Relaxed structures: Pm-3m LaZn(110) on Fm-3m TiN(100)

4 cells of LaZn(110) on 9 of TiN(100), with [1-1-2] along [011]; the film is strained by +4.0% and −1.9% in the plane and −0.7% along its normal. The learned potential PET-MAD placed the film on the substrate, for up to three pairs of terminations. DFT then relaxed up to 6 Å on each side of the interface, with the rest of the substrate held and the rest of the film rigid, and the same atoms of each slab alone.

The interface (20 La, 54 N, 54 Ti and 20 Zn atoms), relaxed in r2SCAN+rVV10:
148
Lattice="-8.9787 0 0 -2.9929 -8.9787 0 0 0 38.4" pbc="T T F"
N -8.977 -5.986 7.498
N -5.984 -5.986 7.498
N -2.992 -5.986 7.498
N -8.977 -2.993 7.498
N -5.984 -2.993 7.498
N -2.992 -2.993 7.498
N -8.977 0 7.498
N -5.984 0 7.498
N -2.991 0 7.498
Ti -10.475 -7.485 7.681
Ti -7.482 -7.485 7.681
Ti -4.489 -7.485 7.681
Ti -7.482 -4.492 7.681
Ti -4.489 -4.492 7.681
Ti -1.496 -4.492 7.681
Ti -7.482 -1.499 7.681
Ti -4.489 -1.499 7.681
Ti -1.496 -1.499 7.681
N -10.475 -7.484 9.662
N -7.482 -7.484 9.662
N -4.49 -7.484 9.662
Ti -8.981 -5.988 9.682
Ti -5.988 -5.988 9.682
Ti -2.995 -5.988 9.682
N -7.482 -4.491 9.662
N -4.49 -4.491 9.662
N -1.497 -4.491 9.662
Ti -8.981 -2.995 9.682
Ti -5.988 -2.995 9.682
Ti -2.995 -2.995 9.682
N -7.483 -1.498 9.662
N -4.49 -1.498 9.662
N -1.497 -1.498 9.662
Ti -5.988 -0.002 9.682
Ti -2.995 -0.002 9.682
Ti -0.002 -0.002 9.682
Ti -10.478 -7.482 11.762
Ti -7.485 -7.482 11.762
Ti -4.492 -7.482 11.762
N -8.979 -5.987 11.791
N -5.986 -5.987 11.791
N -2.993 -5.987 11.791
Ti -7.485 -4.49 11.762
Ti -4.492 -4.49 11.762
Ti -1.499 -4.49 11.762
N -8.979 -2.994 11.791
N -5.986 -2.994 11.791
N -2.993 -2.994 11.791
Ti -7.485 -1.497 11.762
Ti -4.492 -1.497 11.762
Ti -1.499 -1.497 11.762
N -5.986 -0.001 11.791
N -2.993 -0.001 11.791
N -0.001 -0.001 11.791
Ti -2.994 -8.975 13.903
N -10.477 -7.482 13.878
N -7.484 -7.486 13.873
N -4.495 -7.482 13.87
Ti -8.982 -5.993 13.907
Ti -5.989 -5.987 13.902
Ti -2.999 -5.988 13.904
N -7.489 -4.494 13.869
N -4.489 -4.493 13.858
N -1.5 -4.491 13.87
Ti -8.979 -2.993 13.9
Ti -5.989 -2.998 13.898
Ti -2.995 -2.99 13.9
N -7.485 -1.498 13.867
N -4.494 -1.498 13.865
N -1.496 -1.496 13.869
Ti -5.99 -0.002 13.899
Ti -2.995 -0.002 13.903
N -2.994 -8.974 16.013
Ti -10.475 -7.481 16.018
Ti -7.504 -7.487 15.986
Ti -4.48 -7.485 15.982
N -8.987 -5.991 16.021
N -5.992 -5.989 16.003
N -2.997 -5.985 16.02
Ti -10.472 -4.503 15.985
Ti -7.502 -4.504 16
Ti -4.498 -4.483 15.959
N -8.985 -2.996 16.012
N -5.997 -2.999 15.987
N -2.994 -2.992 15.984
Ti -7.488 -1.49 15.981
Ti -4.494 -1.502 15.991
Ti -1.493 -1.489 15.996
N -5.99 -0.005 16.019
N -2.993 -0.002 16.002
Ti -11.956 -8.959 18.031
Ti -5.992 -8.967 18.009
Ti -8.994 -6.004 18.044
Ti -5.973 -5.992 18.006
Ti -8.992 -2.988 18.044
Ti -6.02 -3.03 17.986
Ti -2.977 -3.008 17.984
N -7.477 -7.513 18.138
Ti -3.055 -5.932 18.055
N -4.505 -4.465 18.133
N -1.513 -4.481 18.109
N -7.488 -1.503 18.077
Ti -5.961 -0.045 18.055
N -10.475 -7.483 18.215
N -4.499 -7.463 18.168
N -7.498 -4.513 18.201
N -4.499 -1.532 18.15
N -1.489 -1.476 18.174
Zn -1.655 -4.29 20.224
Zn -7.475 -1.584 20.182
Zn -7.262 -7.914 20.312
Zn -4.708 -6.849 20.404
La -4.47 -2.235 20.672
La -10.485 -7.445 20.803
La -7.467 -4.717 20.776
La -1.515 -1.144 20.758
La -3.123 -5.133 22.954
La -9.073 -2.91 23.07
La -6.117 -0.572 23.084
La -6.117 -7.351 23.172
Zn -3.162 -8.489 23.276
Zn -9.084 -6.149 23.315
Zn -5.984 -3.841 23.316
Zn -3.09 -1.714 23.401
Zn -7.529 -8.512 25.804
La -10.522 -7.39 25.804
Zn -4.536 -6.268 25.804
La -7.529 -5.145 25.804
Zn -1.543 -4.023 25.804
La -4.536 -2.901 25.804
Zn -7.529 -1.778 25.804
La -1.543 -0.656 25.804
La -6.028 -7.397 28.357
La -3.035 -5.153 28.357
La -9.021 -2.908 28.357
La -6.028 -0.663 28.357
Zn -3.035 -8.514 28.477
Zn -9.021 -6.269 28.477
Zn -6.028 -4.024 28.477
Zn -3.035 -1.779 28.477
Zn -7.512 -8.532 30.903
Zn -4.519 -6.287 30.903
Zn -1.526 -4.042 30.903
Zn -7.512 -1.798 30.903
La -10.505 -7.41 30.973
La -7.512 -5.166 30.973
La -4.519 -2.921 30.973
La -1.526 -0.676 30.973

The strained slab of Pm-3m LaZn(110) alone (20 La and 20 Zn atoms), relaxed in r2SCAN+rVV10:
40
Lattice="-8.9787 0 0 -2.9929 -8.9787 0 0 0 24" pbc="T T F"
La -10.523 -7.631 6.792
La -7.53 -5.386 6.792
La -4.537 -3.142 6.792
La -1.544 -0.897 6.792
Zn -7.53 -8.754 6.937
Zn -4.537 -6.509 6.937
Zn -1.544 -4.264 6.937
Zn -7.53 -2.02 6.937
Zn -3.046 -8.745 9.265
Zn -9.031 -6.501 9.265
Zn -6.038 -4.256 9.265
Zn -3.046 -2.011 9.265
La -6.038 -7.624 9.435
La -3.045 -5.38 9.435
La -9.031 -3.135 9.435
La -6.038 -0.89 9.435
Zn -7.534 -8.748 11.996
La -10.526 -7.625 11.996
Zn -4.541 -6.503 11.996
La -7.533 -5.381 11.996
Zn -1.548 -4.258 11.996
La -4.541 -3.136 11.996
Zn -7.533 -2.014 11.996
La -1.548 -0.891 11.996
La -6.033 -7.633 14.549
La -3.04 -5.388 14.549
La -9.026 -3.143 14.549
La -6.033 -0.899 14.549
Zn -3.039 -8.749 14.67
Zn -9.025 -6.504 14.67
Zn -6.032 -4.26 14.67
Zn -3.039 -2.015 14.67
Zn -7.517 -8.767 17.096
Zn -4.524 -6.522 17.096
Zn -1.531 -4.278 17.096
Zn -7.517 -2.033 17.096
La -10.51 -7.646 17.166
La -7.517 -5.401 17.166
La -4.524 -3.156 17.166
La -1.531 -0.912 17.166
